Relaxed point defects in Cd2Zn3S2Se3 (P21)

Each is one defect in a periodic cell, named by the atoms that it adds and removes. Nearby atoms may have rearranged, and its site needn't be the most stable one. Unless it was free, the lattice is the bulk crystal's, which may come from another functional.

Cd in place of one S atom (Cd13S11Se18Zn18, charge +3, atomic moments summing to 0.5 μB), relaxed in r2SCAN:
60
Lattice="-7.0122 -6.652 0.017 -3.4821 6.652 -10.1446 3.53 -6.652 -10.1617" pbc="T T T"
Zn -4.067 -3.339 -19.31
Cd -6.312 -6.528 -19.234
Se -2.933 -4.235 -17.297
Cd -0.51 -3.171 -17.26
Zn -2.801 0.01 -17.317
S -0.597 -0.654 -17.181
Zn -4.365 -3.271 -15.705
Se -4.165 -7.546 -15.43
Zn -6.438 -6.676 -15.295
Se -4.086 -0.861 -15.333
Se 0.69 -4.222 -15.151
Se -6.401 -4.238 -15.042
Cd -2.873 -2.515 -13.308
S -2.837 2.884 -13.321
Cd -2.897 -7.174 -13.224
Zn -7.598 -3.207 -13.168
Se -7.444 -0.808 -13.163
Se -0.519 -0.842 -13.205
Cd -2.974 0.477 -13.223
Zn -0.002 -3.225 -13.14
Se -6.654 -4.238 -11.156
S -4.071 -0.719 -11.234
Zn -6.33 0.006 -11.162
Cd -4.1 3.535 -11.176
Cd -4.034 -9.923 -11.132
S -4.178 -7.333 -11.116
Zn -6.387 -6.682 -11.1
Zn 0.687 -6.675 -11.143
Se 0.484 -4.212 -11.07
Se -6.491 2.443 -11.131
Cd -4.345 -3.23 -10.789
Se -7.403 -0.901 -9.171
S -2.861 2.637 -9.156
S -2.794 -10.645 -9.072
Se -0.419 -7.544 -9.149
S -2.809 -4.042 -9.069
Zn -7.678 -3.333 -9.083
Zn -0.625 -3.283 -9.083
Se -0.441 -0.87 -9.129
Cd -2.882 0.113 -9.051
Cd -2.873 -6.593 -9.039
Cd -4.137 -9.875 -7.069
Zn -6.341 -6.649 -7.098
Se -6.501 -4.208 -7.131
Se 0.456 -4.212 -7.097
Zn -6.355 -0.055 -7.138
S -4.118 -7.339 -6.96
Cd -4.065 -3.228 -6.988
S -4.134 -0.683 -6.99
Se -0.628 -0.822 -5.235
Zn -2.988 -6.635 -5.072
Zn -7.534 -3.376 -5.104
Zn -0.573 -3.247 -5.104
Zn -2.93 -0.036 -5.117
Se -2.811 -4.213 -4.907
Cd -6.441 -6.496 -3.088
S -6.363 -3.922 -3.149
Zn -4.087 -3.362 -3.013
Se -3.89 -0.881 -3.027
S -0.623 -0.6 -1.006

Cd in place of one S atom (Cd13S11Se18Zn18, charge -1, atomic moments summing to 0.5 μB), loosely relaxed in r2SCAN:
60
Lattice="-7.0122 -6.652 0.017 -3.4821 6.652 -10.1446 3.53 -6.652 -10.1617" pbc="T T T"
Cd -6.116 -6.293 -19.236
Zn -3.991 -4.688 -19.239
Zn -2.885 -0.026 -17.394
S -0.577 -0.564 -17.264
Se -2.829 -4.247 -17.158
Cd -0.451 -3.099 -17.238
Se -4.144 -7.493 -15.378
Se -4.132 -0.832 -15.411
Zn -6.452 -6.582 -15.309
Zn -4.125 -3.292 -15.272
Se 0.679 -4.171 -15.083
Se -6.404 -4.144 -15.128
S -2.897 -3.927 -13.389
Cd -2.888 -6.472 -13.285
Se -0.422 -0.841 -13.253
Cd -2.872 0.143 -13.308
S -2.838 2.7 -13.319
Zn -7.619 -3.291 -13.21
Zn -0.668 -3.29 -13.228
Se -7.472 -0.842 -13.163
Cd -4.273 -9.738 -11.214
S -4.16 -7.132 -11.226
Zn -6.378 -6.59 -11.198
Se -6.565 -4.155 -11.181
Se 0.318 -4.185 -11.176
Cd -4.084 -3.241 -11.238
S -4.007 -0.685 -11.197
Zn -6.214 -0.041 -11.239
Se -6.403 2.416 -11.188
Cd -4.017 3.555 -11.205
Zn 0.606 -6.646 -11.052
Se -0.511 -7.704 -9.166
Se -0.399 -0.836 -9.156
Cd -2.714 -10.082 -9.11
Cd -2.882 -6.565 -9.07
S -2.887 -3.984 -9.135
Zn -7.595 -3.372 -9.13
Zn -0.676 -3.291 -9.128
Se -7.171 -0.958 -9.141
Cd -2.872 0.117 -9.063
S -2.811 2.669 -9.145
Zn -6.429 -6.57 -7.067
Se 0.361 -4.199 -7.098
Se -6.562 -4.139 -7.073
Cd -4.29 -9.637 -7.049
Cd -4.069 -3.265 -7.027
Zn -6.236 -0.061 -7.012
S -4.185 -7.066 -6.9
S -4.019 -0.701 -6.933
Se -0.609 -0.827 -5.154
Zn -2.933 -6.568 -5.028
Zn -7.578 -3.289 -5.02
Zn -0.587 -3.286 -5.038
Zn -2.907 0.018 -5.022
Se -2.872 -4.126 -4.84
S -6.405 -3.927 -3.136
Cd -6.455 -6.46 -2.98
Zn -4.193 -3.276 -2.956
Se -3.967 -0.831 -2.983
S -0.638 -0.567 -0.888

Cd in place of one S atom (Cd13S11Se18Zn18, charge -3, atomic moments summing to 0.5 μB), loosely relaxed in r2SCAN:
60
Lattice="-7.0122 -6.652 0.017 -3.4821 6.652 -10.1446 3.53 -6.652 -10.1617" pbc="T T T"
Zn -3.956 -3.862 -19.561
Cd -6.14 -5.926 -18.931
Se -2.921 -4.221 -17.272
Zn -2.851 -0.02 -17.305
Cd -0.532 -3.164 -17.161
S -0.598 -0.655 -17.111
Se -4.138 -7.52 -15.411
Se -4.185 -0.842 -15.378
Zn -4.087 -3.292 -15.307
Zn -6.459 -6.639 -15.205
Se 0.723 -4.205 -15.069
Se -6.316 -4.219 -14.943
Cd -2.812 -6.451 -13.399
S -2.833 -3.908 -13.427
S -2.828 2.674 -13.304
Zn -7.634 -3.263 -13.171
Zn -0.607 -3.319 -13.191
Se -0.507 -0.86 -13.191
Cd -2.981 0.112 -13.235
Se -7.482 -0.83 -13.145
Cd -4.141 -9.455 -11.417
S -4.252 -6.839 -11.381
Se -6.183 2.36 -11.374
Zn -6.503 -6.545 -11.174
Se 0.464 -4.127 -11.173
Cd -4.073 -3.435 -11.222
Zn -6.257 -0.101 -11.154
Cd -3.914 3.687 -11.187
Se -6.651 -4.101 -11.099
S -4.061 -0.825 -11.128
Zn 0.74 -6.575 -11.047
Cd -2.864 -9.951 -9.237
Se -0.33 -7.652 -9.156
S -2.835 -4.214 -9.158
Cd -2.958 -6.985 -9.116
Zn -0.67 -3.375 -9.145
Zn -7.666 -3.269 -9.068
Se -7.379 -0.865 -9.121
Se -0.434 -0.89 -9.139
Cd -2.889 0.117 -9.064
S -2.854 2.661 -9.095
Cd -4.026 -3.279 -7.152
Zn -6.381 -6.657 -7.064
Se -6.52 -4.197 -7.135
Zn -6.305 -0.008 -7.1
Cd -4.215 -10.141 -7.042
Se 0.245 -4.239 -7.034
S -4.212 -7.314 -6.859
S -4.081 -0.706 -6.943
Zn -3.005 -6.586 -5.071
Zn -7.529 -3.317 -5.109
Se -0.617 -0.836 -5.128
Zn -0.622 -3.297 -4.985
Zn -2.916 -0.014 -5.032
Se -2.916 -4.136 -4.918
S -6.356 -3.922 -3.236
Zn -4.142 -3.293 -2.977
Cd -6.468 -6.442 -2.935
Se -3.921 -0.836 -2.948
S -0.528 -0.47 -0.788

Cd in place of one Se atom (Cd13S12Se17Zn18, charge +4), relaxed in r2SCAN:
60
Lattice="-7.0122 -6.652 0.017 -3.4821 6.652 -10.1446 3.53 -6.652 -10.1617" pbc="T T T"
Zn -4.147 -3.209 -19.335
Cd -6.31 -6.516 -19.236
Cd -0.581 -3.321 -17.462
Se -3.069 -4.186 -17.334
S -0.656 -0.74 -17.264
Zn -2.878 -0.011 -17.294
Se -4.112 -0.857 -15.364
Se -4.145 -7.359 -15.264
Zn -3.466 -3.122 -15.275
Zn 0.447 -0.932 -15.347
Se 0.628 -4.085 -15.167
S -2.897 2.715 -13.369
Cd -5.231 -5.701 -13.301
S -2.896 -4.099 -13.301
Se -7.454 -0.779 -13.166
Cd -2.982 0.211 -13.245
Cd -2.496 -6.753 -13.094
Zn -0.577 -3.435 -13.147
Se -0.539 -0.915 -13.142
Zn -7.946 -3.042 -12.796
Se -6.447 -4.271 -11.382
Cd -4.07 -9.899 -11.262
Cd -4.167 3.508 -11.271
S -4.156 -7.293 -11.185
Cd -4.041 -3.063 -11.174
S -4.135 -0.587 -11.164
Zn -6.339 0.075 -11.151
Zn 0.75 -6.618 -11.121
Se 0.475 -4.177 -11.121
Se -6.569 2.493 -11.12
Zn -6.45 -6.826 -10.961
S -2.789 2.619 -9.303
S -2.838 -10.631 -9.157
Se -0.465 -7.456 -9.187
Cd -2.889 -6.442 -9.074
S -2.889 -3.934 -9.136
Zn -0.666 -3.361 -9.11
Se -7.401 -0.855 -9.139
Se -0.481 -0.899 -9.021
Cd -2.934 0.094 -9.044
Zn -7.734 -3.215 -8.903
Cd -4.382 -9.643 -7.519
Se 0.436 -4.22 -7.088
Se -6.513 -4.115 -7.064
Zn -6.361 0.043 -7.128
S -4.14 -7.241 -7.003
Zn -6.366 -6.563 -7.049
Cd -4.044 -3.153 -7.015
S -4.162 -0.612 -6.936
Se -0.612 -0.794 -5.216
Zn -2.948 -6.666 -5.106
Zn -0.602 -3.224 -5.105
Zn -2.879 0.079 -5.143
Se -2.821 -4.232 -4.96
Zn -7.576 -3.33 -5.015
S -6.336 -3.901 -3.178
Cd -6.451 -6.449 -3.072
Zn -4.066 -3.372 -3.066
Se -3.674 -0.925 -3.047
S -0.586 -0.624 -0.997

Cd in place of one Se atom (Cd13S12Se17Zn18, charge -2), loosely relaxed in r2SCAN:
60
Lattice="-7.0122 -6.652 0.017 -3.4821 6.652 -10.1446 3.53 -6.652 -10.1617" pbc="T T T"
Cd -6.352 -6.482 -19.159
Zn -4.166 -3.342 -19.098
S -0.696 -0.87 -17.289
Zn -2.869 -0.006 -17.295
Cd -0.508 -3.381 -17.235
Se -2.983 -4.225 -17.128
Zn -6.483 -6.629 -15.516
Se -4.087 -7.664 -15.407
Se -4.072 -0.812 -15.343
Se 0.784 -4.246 -15.082
Zn -3.807 -3.241 -14.941
Cd -5.93 -4.433 -14.524
Zn -7.914 -2.937 -13.809
Cd -2.945 -6.541 -13.312
S -2.971 2.696 -13.27
S -2.502 -4.033 -13.177
Se -0.383 -0.921 -13.25
Cd -2.802 0.135 -13.231
Zn -0.337 -3.337 -13.083
Se -7.475 -0.64 -13.121
Se -6.633 -4.16 -11.377
Cd -4.154 -3.253 -11.381
S -4.12 -7.296 -11.165
Zn -6.349 -6.606 -11.235
S -4.125 -0.674 -11.184
Zn 0.675 -6.679 -11.144
Zn -6.321 0.064 -11.085
Cd -4.127 3.451 -11.149
Cd -3.948 -9.843 -10.96
Se 0.638 -4.228 -11.045
Se -6.595 2.508 -11.013
Se -0.485 -7.538 -9.164
S -2.882 -3.946 -9.222
Zn -7.579 -3.382 -9.235
Zn -0.641 -3.322 -9.169
Se -0.371 -0.876 -9.193
S -2.788 2.591 -9.167
Se -7.427 -0.896 -9.127
Cd -2.842 0.046 -9.109
Cd -2.933 -6.495 -9.044
S -2.899 -10.615 -8.77
Se -6.498 -4.257 -7.17
Zn -6.274 -6.709 -7.119
Se 0.361 -4.219 -7.135
Cd -4.074 -3.216 -7.105
Zn -6.36 -0.033 -7.065
S -4.075 -7.389 -6.973
S -4.095 -0.661 -6.991
Cd -4.176 -10.115 -6.316
Se -0.599 -0.89 -5.233
Zn -2.937 -6.637 -5.095
Zn -7.45 -3.406 -5.058
Zn -0.629 -3.372 -5.064
Zn -2.898 -0.033 -5.075
Se -2.931 -4.169 -4.924
Cd -6.488 -6.489 -3.061
S -6.387 -3.952 -3.039
Zn -4.144 -3.332 -2.965
Se -3.957 -0.874 -3.018
S -0.626 -0.655 -0.97

Cd in place of one Se atom (Cd13S12Se17Zn18, charge -4), loosely relaxed in r2SCAN:
60
Lattice="-7.0122 -6.652 0.017 -3.4821 6.652 -10.1446 3.53 -6.652 -10.1617" pbc="T T T"
Zn -4.098 -3.353 -19.287
Cd -6.397 -6.601 -19.153
Se -3.119 -4.181 -17.181
Zn -2.878 -0.011 -17.109
Cd -0.732 -3.125 -16.961
S -0.625 -0.584 -17.042
Se -4.08 -7.516 -15.392
Zn -6.404 -6.612 -15.138
Se -6.38 -4.147 -15.117
Zn -4.089 -3.292 -15.089
Se -4.025 -0.801 -15.122
Se 0.698 -4.248 -15.045
S -2.909 2.826 -13.453
Cd -2.868 -6.511 -13.257
S -2.932 -4.005 -13.214
Zn -0.705 -3.362 -13.216
Se -0.268 -0.992 -13.158
Se -7.445 -0.676 -13.226
Zn -7.41 -3.145 -13.009
Cd -2.652 0.282 -12.749
Cd -5.153 -3.769 -11.259
Cd -4.138 -10.094 -11.236
Zn 0.631 -6.705 -11.182
Se 0.388 -4.283 -11.157
Zn -6.255 0 -11.157
Se -6.491 2.488 -11.159
Cd -3.943 3.425 -11.22
S -3.763 -7.604 -11.149
Zn -5.81 -6.525 -11.119
Cd -7.675 -4.783 -11.113
S -4.227 -1.026 -11.122
Cd -2.602 0.366 -9.585
S -2.935 -4.022 -9.318
Se -0.252 -1.029 -9.167
S -2.833 -10.701 -9.142
Se -0.374 -7.549 -9.081
Zn -0.735 -3.387 -9.106
Zn -7.736 -3.263 -9.14
Se -7.45 -0.77 -9.118
Cd -2.843 -6.503 -9.042
S -3.103 2.899 -8.886
Cd -4.131 -3.122 -7.292
Zn -6.352 -6.631 -7.173
S -4.038 -0.57 -7.203
Cd -4.11 -9.873 -7.092
Se -6.557 -4.17 -7.088
Se 0.441 -4.235 -7.124
Zn -6.281 0.025 -7.125
S -4.088 -7.312 -6.961
Se -0.653 -0.829 -5.295
Zn -2.959 -0.02 -5.237
Zn -2.843 -6.589 -5.11
Se -2.953 -4.121 -5.086
Zn -7.55 -3.332 -5.055
Zn -0.653 -3.29 -5.127
S -6.358 -4.026 -3.172
Cd -6.468 -6.582 -3.124
Zn -4.117 -3.357 -3.066
Se -3.923 -0.896 -3.111
S -0.653 -0.636 -1.013

Cd in place of one Se atom (Cd13S12Se17Zn18, charge +1, atomic moments summing to 0.5 μB), relaxed in r2SCAN:
60
Lattice="-7.0122 -6.652 0.017 -3.4821 6.652 -10.1446 3.53 -6.652 -10.1617" pbc="T T T"
Zn -4.106 -3.31 -19.25
Cd -6.338 -6.517 -19.234
Cd -0.532 -3.276 -17.253
Zn -2.87 0.001 -17.261
Se -3 -4.202 -17.229
S -0.625 -0.698 -17.188
Se -4.106 -0.901 -15.35
Se -4.069 -7.518 -15.342
Zn -6.425 -7.135 -15.274
Se 0.715 -4.182 -15.095
Zn -3.72 -3.294 -15.087
Cd -6.191 -4.216 -14.952
S -2.873 2.653 -13.323
Cd -2.861 -6.539 -13.184
S -2.668 -3.996 -13.194
Se -0.439 -0.852 -13.169
Se -7.442 -0.82 -13.167
Cd -2.923 0.103 -13.223
Zn -0.451 -3.347 -13.116
Zn -7.841 -3.141 -12.857
Cd -4.012 -9.863 -11.183
Zn 0.688 -6.66 -11.162
Cd -4.07 -3.191 -11.215
Cd -4.111 3.431 -11.199
S -4.114 -7.314 -11.133
Zn -6.32 -6.664 -11.132
Se -6.531 -4.195 -11.15
Se 0.563 -4.204 -11.093
S -4.126 -0.655 -11.135
Zn -6.335 0.02 -11.122
Se -6.55 2.463 -11.107
Se -0.422 -7.525 -9.154
Zn -0.64 -3.324 -9.154
Se -0.417 -0.875 -9.155
S -2.814 2.639 -9.157
S -2.828 -10.638 -9.075
S -2.853 -3.992 -9.141
Zn -7.619 -3.336 -9.078
Se -7.426 -0.887 -9.125
Cd -2.88 -6.535 -9.041
Cd -2.874 0.094 -9.043
Zn -6.355 -6.659 -7.099
Se -6.495 -4.2 -7.089
Se 0.385 -4.219 -7.122
Zn -6.343 -0.003 -7.113
Cd -4.167 -9.943 -6.99
S -4.139 -7.356 -6.984
Cd -4.037 -3.218 -7.036
S -4.121 -0.664 -6.952
Se -0.63 -0.863 -5.22
Zn -2.94 -6.675 -5.129
Zn -0.583 -3.307 -5.081
Zn -2.923 0.007 -5.066
Zn -7.521 -3.356 -5.037
Se -2.846 -4.233 -4.908
Cd -6.455 -6.523 -3.073
S -6.341 -3.983 -3.142
Zn -4.11 -3.325 -3.021
Se -3.941 -0.873 -3.019
S -0.626 -0.68 -1

Cd in place of one Se atom (Cd13S12Se17Zn18, charge +3, atomic moments summing to 0.5 μB), relaxed in r2SCAN:
60
Lattice="-7.0122 -6.652 0.017 -3.4821 6.652 -10.1446 3.53 -6.652 -10.1617" pbc="T T T"
Cd -6.342 -6.557 -19.257
Zn -4.118 -3.256 -19.302
Se -3.03 -4.224 -17.308
Cd -0.543 -3.301 -17.328
Zn -2.865 -0.019 -17.287
S -0.635 -0.713 -17.22
Se -4.121 -0.865 -15.362
Se -4.081 -7.49 -15.328
Zn -6.464 -7.233 -15.317
Zn -3.539 -3.159 -15.271
Se 0.662 -4.167 -15.125
Cd -5.564 -4.991 -13.77
S -2.857 -4.029 -13.27
S -2.87 2.665 -13.335
Cd -2.746 -6.654 -13.155
Zn -0.525 -3.389 -13.156
Se -0.471 -0.878 -13.168
Se -7.446 -0.807 -13.162
Cd -2.941 0.138 -13.23
Zn -7.919 -3.072 -12.767
Cd -4.052 -9.884 -11.261
Zn 0.692 -6.647 -11.16
Se -6.483 -4.22 -11.192
Cd -4.149 3.459 -11.232
S -4.131 -7.315 -11.145
Zn -6.355 -6.748 -11.068
Se 0.494 -4.19 -11.12
Cd -4.03 -3.089 -11.126
S -4.129 -0.601 -11.143
Zn -6.34 0.051 -11.136
Se -6.566 2.476 -11.121
S -2.821 -10.668 -9.153
Se -0.44 -7.493 -9.167
S -2.811 2.642 -9.219
Cd -2.876 -6.492 -9.07
S -2.849 -3.969 -9.109
Zn -0.636 -3.341 -9.118
Se -7.419 -0.871 -9.145
Se -0.434 -0.889 -9.109
Zn -7.673 -3.274 -9.003
Cd -2.887 0.107 -9.039
Cd -4.345 -9.685 -7.491
Zn -6.387 -6.605 -7.081
Se -6.5 -4.161 -7.093
Se 0.446 -4.227 -7.081
Zn -6.344 -0.026 -7.126
S -4.145 -7.272 -6.987
Cd -4.04 -3.194 -7.005
S -4.13 -0.652 -6.96
Se -0.632 -0.84 -5.224
Zn -2.954 -6.663 -5.101
Zn -0.581 -3.266 -5.07
Zn -2.92 0.02 -5.097
Zn -7.561 -3.365 -5.046
Se -2.827 -4.228 -4.914
S -6.346 -3.965 -3.18
Cd -6.46 -6.501 -3.081
Zn -4.108 -3.333 -3.037
Se -3.866 -0.886 -3.035
S -0.633 -0.662 -1.018

Cd in place of one Se atom (Cd13S12Se17Zn18, charge -1, atomic moments summing to 0.5 μB), relaxed in r2SCAN:
60
Lattice="-7.0122 -6.652 0.017 -3.4821 6.652 -10.1446 3.53 -6.652 -10.1617" pbc="T T T"
Cd -6.349 -6.46 -19.126
Zn -4.169 -3.333 -19.127
Se -2.909 -4.23 -17.211
Cd -0.458 -3.284 -17.248
Zn -2.838 0 -17.24
S -0.613 -0.754 -17.146
Se -4.007 -7.655 -15.38
Se -4.098 -0.876 -15.352
Zn -6.349 -6.854 -15.256
Se 0.758 -4.231 -15.084
Zn -3.79 -3.336 -15.092
Cd -6.006 -4.433 -14.59
Zn -8.062 -2.973 -13.891
Cd -2.885 -6.564 -13.251
S -3.034 2.655 -13.282
S -2.602 -4.035 -13.215
Se -0.418 -0.96 -13.165
Se -7.466 -0.726 -13.151
Cd -2.849 0.094 -13.247
Zn -0.408 -3.388 -13.09
Se -6.619 -4.163 -11.429
Cd -4.15 -3.245 -11.326
Zn -6.316 -6.589 -11.199
S -4.138 -0.674 -11.174
Cd -4.151 3.458 -11.151
S -4.104 -7.314 -11.145
Zn 0.698 -6.683 -11.129
Se 0.609 -4.234 -11.056
Zn -6.341 0.043 -11.104
Cd -3.974 -9.862 -10.966
Se -6.611 2.489 -11.034
Zn -7.583 -3.354 -9.282
S -2.863 -3.957 -9.215
Zn -0.63 -3.319 -9.158
Se -0.379 -0.87 -9.192
S -2.786 2.613 -9.184
Se -0.424 -7.541 -9.131
Cd -2.864 -6.502 -9.067
Se -7.435 -0.884 -9.128
Cd -2.848 0.067 -9.107
S -2.903 -10.586 -8.757
Se -6.531 -4.225 -7.19
Zn -6.323 -6.67 -7.126
Se 0.387 -4.214 -7.13
Cd -4.086 -3.236 -7.113
Zn -6.315 -0.039 -7.1
S -4.094 -7.286 -6.999
S -4.074 -0.679 -6.99
Cd -4.21 -9.859 -6.404
Se -0.593 -0.882 -5.22
Zn -2.94 -6.624 -5.096
Zn -0.656 -3.364 -5.089
Zn -2.895 -0.025 -5.078
Zn -7.469 -3.421 -5.047
Se -2.944 -4.173 -4.927
Cd -6.467 -6.502 -3.041
S -6.39 -3.963 -3.04
Zn -4.153 -3.327 -2.973
Se -3.92 -0.876 -3.008
S -0.603 -0.65 -0.937

Cd in place of one Se atom (Cd13S12Se17Zn18, charge -3, atomic moments summing to 0.5 μB), relaxed in r2SCAN:
60
Lattice="-7.0122 -6.652 0.017 -3.4821 6.652 -10.1446 3.53 -6.652 -10.1617" pbc="T T T"
Zn -4.1 -3.339 -19.277
Cd -6.401 -6.572 -19.155
Se -3.105 -4.177 -17.184
Zn -2.854 -0.013 -17.13
Cd -0.707 -3.14 -16.996
S -0.602 -0.596 -17.043
Se -4.083 -7.511 -15.397
Se -4.034 -0.808 -15.167
Zn -6.4 -6.608 -15.132
Zn -4.084 -3.291 -15.098
Se 0.686 -4.239 -15.049
Se -6.378 -4.141 -15.025
S -2.881 2.796 -13.431
Cd -2.847 -6.519 -13.263
S -2.908 -4.005 -13.233
Zn -0.685 -3.338 -13.191
Se -7.463 -0.652 -13.23
Se -0.282 -0.943 -13.125
Zn -7.452 -3.075 -12.953
Cd -2.725 0.233 -12.849
Cd -5.046 -3.825 -11.321
Cd -4.104 -10.079 -11.232
S -3.773 -7.592 -11.151
Zn 0.637 -6.69 -11.181
Se 0.426 -4.262 -11.158
Zn -6.27 0.008 -11.174
Se -6.511 2.487 -11.153
Cd -3.993 3.444 -11.248
Cd -7.675 -4.8 -11.108
S -4.231 -1 -11.144
Zn -5.825 -6.568 -11.048
Cd -2.624 0.291 -9.557
S -2.93 -4.022 -9.308
Se -0.256 -1.057 -9.164
S -2.84 -10.681 -9.108
Se -0.367 -7.545 -9.087
Zn -0.714 -3.421 -9.109
Zn -7.843 -3.195 -9.103
Se -7.454 -0.777 -9.127
Cd -2.836 -6.505 -9.038
S -3.104 2.847 -8.934
Cd -4.116 -3.132 -7.274
Zn -6.357 -6.653 -7.176
Se -6.575 -4.169 -7.163
S -4.041 -0.574 -7.193
Se 0.465 -4.234 -7.109
Zn -6.28 0.026 -7.116
Cd -4.091 -9.881 -7.027
S -4.096 -7.318 -6.966
Se -0.642 -0.833 -5.289
Zn -2.956 -0.021 -5.223
Zn -2.852 -6.591 -5.125
Se -2.938 -4.131 -5.076
Zn -7.572 -3.328 -5.096
Zn -0.634 -3.301 -5.115
S -6.365 -4.004 -3.209
Cd -6.483 -6.551 -3.121
Zn -4.121 -3.352 -3.071
Se -3.916 -0.895 -3.099
S -0.648 -0.63 -1.006

Zn in place of one S atom (Cd12S11Se18Zn19, charge +2), relaxed in r2SCAN:
60
Lattice="-7.0122 -6.652 0.017 -3.4821 6.652 -10.1446 3.53 -6.652 -10.1617" pbc="T T T"
Zn -3.559 -3.177 -19.267
Cd -6.408 -7.001 -19.197
Se -3.001 -4.222 -17.218
Zn -2.86 0.001 -17.239
Cd -0.506 -3.258 -17.142
S -0.635 -0.679 -17.089
Se -4.117 -7.534 -15.356
Se -4.131 -0.857 -15.362
Zn -6.402 -6.684 -15.194
Zn -4.044 -3.283 -15.18
Se -6.312 -4.226 -15.077
Se 0.714 -4.208 -15.038
S -2.817 2.648 -13.351
S -2.855 -3.98 -13.316
Cd -2.902 -6.516 -13.243
Zn -7.602 -3.339 -13.154
Zn -0.636 -3.313 -13.198
Se -7.443 -0.887 -13.183
Se -0.434 -0.873 -13.176
Cd -2.894 0.099 -13.231
Cd -4.301 -9.771 -11.571
Cd -4.067 3.406 -11.288
Zn -6.352 -6.638 -11.152
Zn 0.647 -6.64 -11.204
Cd -4.08 -3.187 -11.216
Zn -6.332 -0.028 -11.187
Se -6.57 2.445 -11.178
S -4.122 -7.327 -11.142
Se -6.525 -4.189 -11.132
Se 0.424 -4.198 -11.132
S -4.119 -0.645 -11.142
Se -0.436 -7.485 -9.16
Se -0.437 -0.844 -9.163
Zn -2.671 -10.661 -9.145
Cd -2.924 -6.514 -9.059
S -2.844 -3.997 -9.146
Zn -7.629 -3.346 -9.12
Zn -0.657 -3.263 -9.132
Se -7.407 -0.861 -9.144
Cd -2.89 0.154 -9.064
S -2.866 2.72 -9.14
Zn -6.4 -6.643 -7.107
Se -6.513 -4.192 -7.112
Se 0.45 -4.205 -7.146
Cd -4.061 -3.2 -7.065
Zn -6.355 -0.046 -7.076
S -4.142 -7.299 -6.977
S -4.122 -0.651 -6.981
Cd -4.256 -9.777 -6.778
Se -0.642 -0.88 -5.231
Zn -2.934 -6.639 -5.07
Zn -7.54 -3.336 -5.075
Zn -0.567 -3.326 -5.063
Zn -2.929 -0.002 -5.089
Se -2.845 -4.197 -4.938
S -6.323 -4.018 -3.178
Cd -6.408 -6.573 -3.114
Zn -4.12 -3.271 -3.079
Se -3.977 -0.848 -3.038
S -0.673 -0.662 -1.045

Zn in place of one S atom (Cd12S11Se18Zn19, charge +4), relaxed in r2SCAN:
60
Lattice="-7.0122 -6.652 0.017 -3.4821 6.652 -10.1446 3.53 -6.652 -10.1617" pbc="T T T"
Zn -3.471 -3.27 -19.273
Se -2.984 -4.3 -17.218
Zn -2.805 -0.058 -17.235
Cd -0.521 -3.317 -17.124
S -0.596 -0.74 -17.112
Se -4.094 -0.909 -15.376
Se -4.061 -7.574 -15.332
Zn -6.349 -6.724 -15.266
Zn -4.003 -3.324 -15.215
Se -6.266 -4.27 -15.098
Se 0.762 -4.287 -15.07
S -2.816 -4.053 -13.355
Zn -7.601 -3.346 -13.28
Se -0.396 -0.977 -13.269
S -2.765 2.567 -13.337
Cd -2.857 -6.574 -13.198
Zn -0.6 -3.421 -13.239
Se -7.393 -0.931 -13.219
Cd -2.862 0.026 -13.244
Cd -4.332 -9.74 -11.615
Zn -6.417 -6.781 -11.282
Cd -3.947 -3.206 -11.279
Cd -4.063 3.355 -11.317
Zn 0.692 -6.7 -11.203
Se -6.48 -4.247 -11.156
Zn -6.276 -0.094 -11.204
Se -6.53 2.363 -11.179
Se 0.446 -4.252 -11.15
S -4.056 -0.71 -11.133
S -4.035 -7.32 -10.982
Se -0.394 -7.558 -9.155
Se -0.423 -0.922 -9.156
Zn -2.644 -6.769 -9.072
Cd -5.166 -5.454 -9.119
S -2.813 -4.295 -9.131
Zn -0.555 -3.383 -9.126
Zn -7.645 -3.328 -9.125
Se -7.319 -0.912 -9.14
Cd -2.885 0.163 -9.061
S -2.847 2.705 -9.14
Cd -9.868 -0.583 -9.043
S -4.017 -7.297 -7.138
Se 0.476 -4.26 -7.12
Se -6.484 -4.244 -7.086
Zn -6.29 -0.105 -7.062
Zn -6.431 -6.786 -6.976
Cd -3.931 -3.211 -6.987
S -4.054 -0.708 -6.983
Cd -4.292 -9.75 -6.668
Zn -2.879 -6.681 -5.112
Se -0.604 -0.968 -5.133
Zn -2.898 -0.069 -5.068
Zn -0.545 -3.423 -5.028
Se -2.823 -4.261 -4.887
Zn -7.552 -3.34 -4.947
S -6.305 -4.045 -3.126
Cd -6.35 -6.596 -3.035
Zn -4.094 -3.31 -3.028
Se -3.949 -0.899 -3.023
S -0.641 -0.724 -1.029
